Relaxed structures: C2/c NdB3O6(10-1) on P21/c Bi2O3(10-1)

1 cell of NdB3O6(10-1) on 1 of Bi2O3(10-1), with [101] along [101]; the film is strained by −0.3% and −4.9% in the plane and +2.5% along its normal. The learned potential PET-MAD placed the film on the substrate, for up to three pairs of terminations. DFT then relaxed up to 6 Å on each side of the interface, with the rest of the substrate held and the rest of the film rigid, and the same atoms of each slab alone.

The interface (36 B, 28 Bi, 12 Nd and 114 O atoms), relaxed in r2SCAN+rVV10:
190
Lattice="7.495 0 0 0 8.0576 0 0 0 51.84" pbc="T T F"
O 7.407 3.695 6.502
Bi 5.25 4.451 6.621
Bi 0.958 5.331 7.205
O 3.081 4.641 7.42
O 6.172 6.117 7.53
O 5.322 3.447 8.438
O 2.1 1.764 8.588
Bi 7.366 2.294 8.65
O 0.859 4.277 9.046
Bi 2.692 7.829 9.151
O 4.935 0.303 9.293
Bi 3.198 3.637 9.321
Bi 5.94 6.569 9.739
O 0.506 7.623 9.965
O 3.741 5.732 10.224
O 7.144 2.383 10.852
O 2.878 0.344 11.195
Bi 4.772 1.503 11.403
Bi 0.093 4.375 11.821
O 2.3 3.798 11.928
O 5.903 7.82 11.879
Bi 0.613 0.349 11.97
Bi 3.442 5.536 12.4
O 5.35 4.414 12.652
O 1.083 6.437 12.872
O 4.515 1.62 13.623
O 0.249 3.644 13.843
Bi 2.156 2.522 14.095
O 3.281 4.286 14.548
Bi 5.028 7.688 14.518
O 7.239 0.257 14.637
Bi 5.492 3.659 14.667
Bi 0.869 6.55 15.089
O 2.776 7.673 15.342
O 6.005 5.649 15.562
O 1.942 2.409 16.312
O 5.17 0.385 16.532
Bi 7.078 1.507 16.785
Bi 2.455 4.399 17.207
O 0.707 7.8 17.237
O 4.665 3.772 17.326
Bi 2.918 0.37 17.357
Bi 5.79 5.536 17.779
O 0.203 4.414 18.031
O 3.431 6.437 18.252
O 6.863 1.62 19.002
O 2.597 3.644 19.222
Bi 4.504 2.522 19.474
O 5.645 4.269 19.941
Bi 7.339 7.718 19.917
O 2.052 0.231 19.985
Bi 0.349 3.69 20.057
Bi 3.189 6.549 20.47
O 5.06 7.715 20.694
O 0.801 5.686 21.038
O 4.226 2.328 21.642
O 7.439 0.45 21.919
Bi 2.033 1.503 22.104
Bi 4.816 4.427 22.568
O 2.997 7.757 22.573
Bi 5.242 0.233 22.741
O 7.128 3.834 22.863
Bi 0.62 5.79 23.212
O 5.843 6.313 23.298
O 2.631 4.661 23.426
O 1.846 1.983 24.306
O 4.888 3.377 24.456
Bi 7.061 2.631 24.668
Bi 2.802 3.601 25.23
O 0.405 4.331 25.549
O 0.692 1.037 27.129
O 2.898 0.2 27.216
O 4.259 2.045 27.183
O 6.512 2.636 27.231
O 1.244 6.705 27.243
B 1.532 8.021 27.184
B 5.182 3.015 27.349
O 4.955 4.33 27.497
Nd 7.309 4.992 27.816
B 7.34 1.72 28.045
B 3.552 1.187 28.058
Nd 3.513 6.064 28.139
O 5.816 6.837 28.071
O 2.136 4.195 28.327
B 5.656 8.024 28.655
B 1.858 2.966 28.762
O 4.356 0.343 29.013
O 6.613 0.892 28.968
O 2.694 1.901 28.986
O 0.513 2.687 28.976
O 6.315 4.417 30.227
O 0.331 6.085 30.278
O 2.555 6.759 30.282
O 4.108 5.125 30.351
B 4.998 4.092 30.523
B 1.216 7.078 30.573
O 4.753 2.861 30.925
O 1.003 0.214 31.084
Nd 7.049 2.031 31.236
B 7.017 5.311 31.172
Nd 3.307 1.071 31.26
B 3.276 5.871 31.252
O 1.852 2.867 31.539
O 5.59 0.276 31.633
B 1.577 4.096 31.931
B 5.331 7.088 31.973
O 0.232 4.411 32.115
O 2.442 5.141 32.146
O 6.187 6.029 32.108
O 3.978 6.774 32.17
O 2.333 0.443 33.517
O 0.097 1.106 33.538
O 3.848 2.065 33.534
O 6.084 2.734 33.521
B 1.004 0.121 33.777
B 4.752 3.053 33.775
O 4.501 4.236 34.287
O 0.756 6.996 34.292
B 3.044 1.329 34.464
B 6.793 1.845 34.468
Nd 6.793 5.14 34.463
Nd 3.045 6.091 34.468
O 1.585 4.237 34.643
O 5.337 6.998 34.636
B 5.085 0.122 35.153
B 1.338 3.054 35.157
O 3.753 0.44 35.409
O 5.989 1.107 35.396
O 2.247 2.07 35.395
O 0.009 2.729 35.415
O 5.863 4.472 36.743
O 2.119 6.762 36.746
O 3.627 5.135 36.764
O 7.378 6.094 36.759
B 4.534 4.15 37.003
B 0.787 7.081 37
O 0.536 0.207 37.513
O 4.286 2.967 37.517
Nd 2.827 1.112 37.688
Nd 6.575 2.063 37.694
B 6.574 5.358 37.689
B 2.827 5.874 37.694
O 5.115 0.208 37.869
O 1.372 2.97 37.862
B 1.12 4.151 38.378
B 4.867 7.083 38.382
O 7.283 4.468 38.635
O 2.024 5.136 38.621
O 5.776 6.099 38.621
O 3.539 6.758 38.64
O 1.898 0.443 39.968
O 7.157 1.106 39.989
O 3.413 2.065 39.985
O 5.648 2.734 39.972
B 0.564 0.1 40.209
B 4.312 3.073 40.208
O 4.055 4.286 40.651
O 0.31 6.944 40.653
B 2.612 1.32 40.911
B 6.359 1.853 40.915
Nd 6.347 5.136 40.987
Nd 2.599 6.095 40.991
O 1.169 4.273 41.173
O 4.919 6.957 41.173
B 4.659 0.113 41.6
B 0.914 3.061 41.603
O 5.539 1.124 41.838
O 1.796 2.05 41.838
O 3.33 0.428 41.864
O 7.082 2.74 41.87
O 5.318 4.425 43.28
O 6.87 6.071 43.347
O 1.574 6.804 43.281
O 3.118 5.149 43.351
B 3.996 4.138 43.588
B 0.249 7.084 43.589
O 7.49 0.248 44.064
O 3.746 2.915 44.06
Nd 2.338 1.073 44.207
Nd 6.085 2.095 44.211
B 6.038 5.332 44.276
B 2.293 5.896 44.278
O 4.641 0.419 45.008
O 0.898 2.756 44.991
B 0.609 4.086 45.074
O 6.739 4.348 45.11
O 1.463 5.124 45.103
O 5.217 6.111 45.102
O 2.997 6.877 45.109
B 4.36 7.146 45.081

The strained slab of C2/c NdB3O6(10-1) alone (36 B, 12 Nd and 72 O atoms), relaxed in r2SCAN+rVV10:
120
Lattice="7.495 0 0 0 8.0576 0 0 0 32" pbc="T T F"
O 2.91 0.324 7.123
O 0.693 1.112 7.129
O 4.441 2.099 7.128
O 6.658 2.887 7.123
B 1.541 0.064 7.17
B 5.288 3.147 7.169
O 5.004 4.476 7.26
O 1.256 6.793 7.26
B 3.607 1.321 7.948
B 7.355 1.891 7.949
Nd 7.285 5.125 7.998
Nd 3.538 6.144 7.998
O 2.115 4.304 8.111
O 5.863 6.965 8.112
B 5.639 0.122 8.62
B 1.891 3.09 8.62
O 6.519 1.136 8.87
O 2.772 2.076 8.869
O 4.319 0.415 8.957
O 0.572 2.797 8.958
O 6.284 4.475 10.188
O 2.537 6.794 10.189
O 4.067 5.151 10.255
O 0.32 6.117 10.254
B 4.962 4.141 10.492
B 1.214 7.127 10.491
O 0.992 0.276 10.96
O 4.74 2.935 10.962
Nd 3.295 1.128 11.164
Nd 7.043 2.082 11.165
B 6.998 5.354 11.158
B 3.251 5.915 11.16
O 5.585 0.313 11.536
O 1.838 2.898 11.537
B 1.564 4.135 11.893
B 5.311 7.134 11.893
O 0.212 4.448 12.074
O 2.419 5.193 12.072
O 6.168 6.076 12.071
O 3.959 6.82 12.075
O 2.317 0.461 13.466
O 0.081 1.124 13.487
O 3.832 2.083 13.482
O 6.068 2.752 13.469
B 0.988 0.139 13.726
B 4.736 3.071 13.723
O 4.485 4.254 14.236
O 0.74 7.014 14.24
B 3.028 1.348 14.412
B 6.777 1.863 14.416
Nd 6.777 5.159 14.411
Nd 3.029 6.11 14.417
O 1.569 4.255 14.592
O 5.321 7.016 14.585
B 5.069 0.14 15.101
B 1.322 3.072 15.105
O 5.973 1.125 15.344
O 2.231 2.088 15.344
O 3.737 0.458 15.358
O 7.488 2.748 15.363
O 5.847 4.49 16.691
O 3.611 5.153 16.712
O 7.362 6.112 16.708
O 2.103 6.78 16.695
B 0.771 7.099 16.949
B 4.518 4.168 16.952
O 0.52 0.225 17.462
O 4.27 2.986 17.466
Nd 2.811 1.13 17.637
Nd 6.559 2.081 17.642
B 6.558 5.376 17.638
B 2.811 5.892 17.642
O 5.099 0.227 17.817
O 1.356 2.988 17.81
B 1.104 4.169 18.327
B 4.851 7.101 18.331
O 7.267 4.487 18.584
O 2.008 5.154 18.57
O 5.76 6.117 18.569
O 3.523 6.776 18.589
O 1.882 0.461 19.917
O 7.141 1.124 19.938
O 3.397 2.083 19.934
O 5.632 2.752 19.921
B 0.548 0.118 20.157
B 4.296 3.091 20.156
O 4.039 4.304 20.6
O 0.294 6.962 20.601
B 2.596 1.338 20.86
B 6.343 1.871 20.864
Nd 6.331 5.154 20.936
Nd 2.583 6.113 20.94
O 1.153 4.291 21.121
O 4.903 6.975 21.121
B 4.643 0.131 21.549
B 0.898 3.079 21.552
O 3.314 0.446 21.813
O 5.523 1.142 21.787
O 1.78 2.068 21.787
O 7.066 2.759 21.818
O 5.302 4.444 23.229
O 1.558 6.822 23.229
O 3.102 5.167 23.299
O 6.854 6.089 23.295
B 3.98 4.156 23.536
B 0.233 7.102 23.537
O 7.474 0.266 24.012
O 3.73 2.933 24.008
Nd 2.322 1.091 24.156
Nd 6.069 2.113 24.16
B 6.022 5.35 24.225
B 2.277 5.914 24.226
O 0.882 2.774 24.939
O 4.625 0.437 24.957
B 0.593 4.104 25.023
B 4.344 7.164 25.03
O 6.723 4.366 25.058
O 1.447 5.142 25.052
O 5.201 6.129 25.05
O 2.981 6.895 25.058
